Relaxed structures from a DFT study of AlN (P63mc); wurtzite structure, under a constant hydrostatic tension of 2 GPa, in tension along [2-1-10]

They can include metastable forms, forms that only their symmetry keeps from distorting, and reference structures, such as a clean host or a free molecule. Many lattices were held, and may come from another functional.

The crystal (AlN), relaxed in r2SCAN with its tensile strain held at 1% and its other strains free, under a hydrostatic tension of 2 GPa:
{"group": "Cmc2_1", "cell": {"a": 3.145, "b": 5.379, "c": 4.984}, "sites": [["Al", "4a", 0, 0.1671, 0.0027], ["N", "4a", 0, 0.1678, 0.6203]]}

The crystal (AlN), relaxed in r2SCAN with its tensile strain held at 2.5% and its other strains free, under a hydrostatic tension of 2 GPa:
{"group": "Cmc2_1", "cell": {"a": 3.192, "b": 5.355, "c": 4.969}, "sites": [["Al", "4a", 0, 0.1675, 0.0034], ["N", "4a", 0, 0.1697, 0.6196]]}

The crystal (AlN), relaxed in r2SCAN with its tensile strain held at 5% and its other strains free, under a hydrostatic tension of 2 GPa:
{"group": "Cmc2_1", "cell": {"a": 3.27, "b": 5.314, "c": 4.942}, "sites": [["Al", "4a", 0, 0.1684, 0.0045], ["N", "4a", 0, 0.1727, 0.6185]]}

The crystal (AlN), relaxed in r2SCAN with its tensile strain held at 7.5% and its other strains free, under a hydrostatic tension of 2 GPa:
{"group": "Cmc2_1", "cell": {"a": 3.348, "b": 5.271, "c": 4.913}, "sites": [["Al", "4a", 0, 0.1688, 0.0057], ["N", "4a", 0, 0.1763, 0.6173]]}

The crystal (AlN), relaxed in r2SCAN with its tensile strain held at 10% and its other strains free, under a hydrostatic tension of 2 GPa:
{"group": "Cmc2_1", "cell": {"a": 3.426, "b": 5.226, "c": 4.88}, "sites": [["Al", "4a", 0, 0.1701, 0.007], ["N", "4a", 0, 0.1791, 0.616]]}

The crystal (AlN), relaxed in r2SCAN with its tensile strain held at 12.5% and its other strains free, under a hydrostatic tension of 2 GPa:
{"group": "Cmc2_1", "cell": {"a": 3.503, "b": 5.177, "c": 4.84}, "sites": [["Al", "4a", 0, 0.1709, 0.4915], ["N", "4a", 0, 0.1828, 0.8855]]}

The crystal (AlN), relaxed in r2SCAN with its tensile strain held at 15% and its other strains free, under a hydrostatic tension of 2 GPa:
{"group": "Cmc2_1", "cell": {"a": 3.581, "b": 5.125, "c": 4.795}, "sites": [["Al", "4a", 0, 0.1722, 0.0102], ["N", "4a", 0, 0.1864, 0.6128]]}

The crystal (AlN), relaxed in r2SCAN with its tensile strain held at 17.5% and its other strains free, under a hydrostatic tension of 2 GPa:
{"group": "Cmc2_1", "cell": {"a": 3.659, "b": 5.067, "c": 4.737}, "sites": [["Al", "4a", 0, 0.173, 0.0123], ["N", "4a", 0, 0.1908, 0.6107]]}

The crystal (AlN), relaxed in r2SCAN with its tensile strain held at 18.75% and its other strains free, under a hydrostatic tension of 2 GPa:
{"group": "Cmc2_1", "cell": {"a": 3.698, "b": 5.037, "c": 4.667}, "sites": [["Al", "4a", 0, 0.1748, 0.0155], ["N", "4a", 0, 0.1933, 0.6075]]}

The crystal (AlN), relaxed in r2SCAN with its tensile strain held at 19.06% and its other strains free, under a hydrostatic tension of 2 GPa:
{"group": "Cmc2_1", "cell": {"a": 3.708, "b": 5.032, "c": 4.617}, "sites": [["Al", "4a", 0, 0.1757, 0.018], ["N", "4a", 0, 0.1943, 0.605]]}

The crystal (AlN), relaxed in r2SCAN with its tensile strain held at 18.75% and its other strains free, under a hydrostatic tension of 2 GPa:
{"group": "Cmc2_1", "cell": {"a": 3.698, "b": 5.051, "c": 4.62}, "sites": [["Al", "4a", 0, 0.1752, 0.0179], ["N", "4a", 0, 0.1933, 0.6051]]}

The crystal (AlN), relaxed in r2SCAN with its tensile strain held at 18.16% and its other strains free, under a hydrostatic tension of 2 GPa:
{"group": "Cmc2_1", "cell": {"a": 3.68, "b": 5.052, "c": 4.678}, "sites": [["Al", "4a", 0, 0.1744, 0.0152], ["N", "4a", 0, 0.1924, 0.6078]]}

The crystal (AlN), relaxed in PBEsol with its tensile strain held at 1% and its other strains free, under a hydrostatic tension of 2 GPa:
{"group": "Cmc2_1", "cell": {"a": 3.155, "b": 5.395, "c": 4.993}, "sites": [["Al", "4a", 0, 0.1671, 0.0029], ["N", "4a", 0, 0.1679, 0.6201]]}

The crystal (AlN), relaxed in PBEsol with its tensile strain held at 2.5% and its other strains free, under a hydrostatic tension of 2 GPa:
{"group": "Cmc2_1", "cell": {"a": 3.202, "b": 5.37, "c": 4.977}, "sites": [["Al", "4a", 0, 0.1676, 0.4963], ["N", "4a", 0, 0.1698, 0.8807]]}

The crystal (AlN), relaxed in PBEsol with its tensile strain held at 5% and its other strains free, under a hydrostatic tension of 2 GPa:
{"group": "Cmc2_1", "cell": {"a": 3.28, "b": 5.327, "c": 4.947}, "sites": [["Al", "4a", 0, 0.1685, 0.495], ["N", "4a", 0, 0.1731, 0.882]]}

The crystal (AlN), relaxed in PBEsol with its tensile strain held at 7.5% and its other strains free, under a hydrostatic tension of 2 GPa:
{"group": "Cmc2_1", "cell": {"a": 3.358, "b": 5.281, "c": 4.915}, "sites": [["Al", "4a", 0, 0.1692, 0.0063], ["N", "4a", 0, 0.1767, 0.6167]]}

The crystal (AlN), relaxed in PBEsol with its tensile strain held at 10% and its other strains free, under a hydrostatic tension of 2 GPa:
{"group": "Cmc2_1", "cell": {"a": 3.437, "b": 5.232, "c": 4.877}, "sites": [["Al", "4a", 0, 0.1703, 0.0078], ["N", "4a", 0, 0.1802, 0.6152]]}

The crystal (AlN), relaxed in PBEsol with its tensile strain held at 12.5% and its other strains free, under a hydrostatic tension of 2 GPa:
{"group": "Cmc2_1", "cell": {"a": 3.515, "b": 5.179, "c": 4.834}, "sites": [["Al", "4a", 0, 0.1711, 0.0095], ["N", "4a", 0, 0.1843, 0.6135]]}

The crystal (AlN), relaxed in PBEsol with its tensile strain held at 15% and its other strains free, under a hydrostatic tension of 2 GPa:
{"group": "Cmc2_1", "cell": {"a": 3.593, "b": 5.121, "c": 4.78}, "sites": [["Al", "4a", 0, 0.1727, 0.0116], ["N", "4a", 0, 0.1882, 0.6114]]}

The crystal (AlN), relaxed in PBEsol with its tensile strain held at 17.5% and its other strains free, under a hydrostatic tension of 2 GPa:
{"group": "Cmc2_1", "cell": {"a": 3.671, "b": 5.056, "c": 4.671}, "sites": [["Al", "4a", 0, 0.1755, 0.0165], ["N", "4a", 0, 0.1934, 0.6065]]}

The crystal (AlN), relaxed in PBEsol with its tensile strain held at 16.45% and its other strains free, under a hydrostatic tension of 2 GPa:
{"group": "Cmc2_1", "cell": {"a": 3.638, "b": 5.087, "c": 4.713}, "sites": [["Al", "4a", 0, 0.1742, 0.0146], ["N", "4a", 0, 0.191, 0.6084]]}

The crystal (AlN), relaxed in RPBE with its tensile strain held at 1% and its other strains free, under a hydrostatic tension of 2 GPa:
{"group": "Cmc2_1", "cell": {"a": 3.188, "b": 5.452, "c": 5.056}, "sites": [["Al", "4a", 0, 0.167, 0.0026], ["N", "4a", 0, 0.1679, 0.6204]]}

The crystal (AlN), relaxed in RPBE with its tensile strain held at 2.5% and its other strains free, under a hydrostatic tension of 2 GPa:
{"group": "Cmc2_1", "cell": {"a": 3.236, "b": 5.43, "c": 5.042}, "sites": [["Al", "4a", 0, 0.1674, 0.0032], ["N", "4a", 0, 0.1697, 0.6198]]}

The crystal (AlN), relaxed in RPBE with its tensile strain held at 5% and its other strains free, under a hydrostatic tension of 2 GPa:
{"group": "Cmc2_1", "cell": {"a": 3.314, "b": 5.389, "c": 5.015}, "sites": [["Al", "4a", 0, 0.1681, 0.0044], ["N", "4a", 0, 0.1727, 0.6186]]}

The crystal (AlN), relaxed in RPBE with its tensile strain held at 7.5% and its other strains free, under a hydrostatic tension of 2 GPa:
{"group": "Cmc2_1", "cell": {"a": 3.393, "b": 5.347, "c": 4.987}, "sites": [["Al", "4a", 0, 0.1684, 0.0054], ["N", "4a", 0, 0.1762, 0.6176]]}

The crystal (AlN), relaxed in RPBE with its tensile strain held at 10% and its other strains free, under a hydrostatic tension of 2 GPa:
{"group": "Cmc2_1", "cell": {"a": 3.472, "b": 5.302, "c": 4.954}, "sites": [["Al", "4a", 0, 0.1694, 0.4935], ["N", "4a", 0, 0.179, 0.8835]]}

The crystal (AlN), relaxed in RPBE with its tensile strain held at 12.5% and its other strains free, under a hydrostatic tension of 2 GPa:
{"group": "Cmc2_1", "cell": {"a": 3.551, "b": 5.254, "c": 4.918}, "sites": [["Al", "4a", 0, 0.1699, 0.0078], ["N", "4a", 0, 0.1826, 0.6152]]}

The crystal (AlN), relaxed in RPBE with its tensile strain held at 15% and its other strains free, under a hydrostatic tension of 2 GPa:
{"group": "Cmc2_1", "cell": {"a": 3.63, "b": 5.203, "c": 4.878}, "sites": [["Al", "4a", 0, 0.1708, 0.0091], ["N", "4a", 0, 0.186, 0.6139]]}

The crystal (AlN), relaxed in RPBE with its tensile strain held at 17.5% and its other strains free, under a hydrostatic tension of 2 GPa:
{"group": "Cmc2_1", "cell": {"a": 3.709, "b": 5.149, "c": 4.832}, "sites": [["Al", "4a", 0, 0.1715, 0.0107], ["N", "4a", 0, 0.1901, 0.6123]]}

The crystal (AlN), relaxed in RPBE with its tensile strain held at 20.62% and its other strains free, under a hydrostatic tension of 2 GPa:
{"group": "Cmc2_1", "cell": {"a": 3.808, "b": 5.062, "c": 4.704}, "sites": [["Al", "4a", 0, 0.1751, 0.0161], ["N", "4a", 0, 0.1963, 0.6069]]}

The crystal (AlN), relaxed in RPBE with its tensile strain held at 20% and its other strains free, under a hydrostatic tension of 2 GPa:
{"group": "Cmc2_1", "cell": {"a": 3.788, "b": 5.081, "c": 4.732}, "sites": [["Al", "4a", 0, 0.1743, 0.4851], ["N", "4a", 0, 0.1948, 0.8919]]}

The crystal (AlN), relaxed in RPBE with its tensile strain held at 20.93% and its other strains free, under a hydrostatic tension of 2 GPa:
{"group": "Cmc2_1", "cell": {"a": 3.817, "b": 5.052, "c": 4.674}, "sites": [["Al", "4a", 0, 0.1759, 0.0175], ["N", "4a", 0, 0.1971, 0.6055]]}

The crystal (AlN), relaxed in RPBE with its tensile strain held at 20.31% and its other strains free, under a hydrostatic tension of 2 GPa:
{"group": "Cmc2_1", "cell": {"a": 3.798, "b": 5.073, "c": 4.716}, "sites": [["Al", "4a", 0, 0.1747, 0.0156], ["N", "4a", 0, 0.1955, 0.6074]]}

The crystal (AlN), relaxed in RPBE with its tensile strain held at 19.02% and its other strains free, under a hydrostatic tension of 2 GPa:
{"group": "Cmc2_1", "cell": {"a": 3.757, "b": 5.111, "c": 4.777}, "sites": [["Al", "4a", 0, 0.1729, 0.0129], ["N", "4a", 0, 0.1927, 0.6101]]}

The crystal (AlN), relaxed in RPBE with its tensile strain held at 19.55% and its other strains free, under a hydrostatic tension of 2 GPa:
{"group": "Cmc2_1", "cell": {"a": 3.774, "b": 5.095, "c": 4.752}, "sites": [["Al", "4a", 0, 0.1737, 0.014], ["N", "4a", 0, 0.1939, 0.609]]}
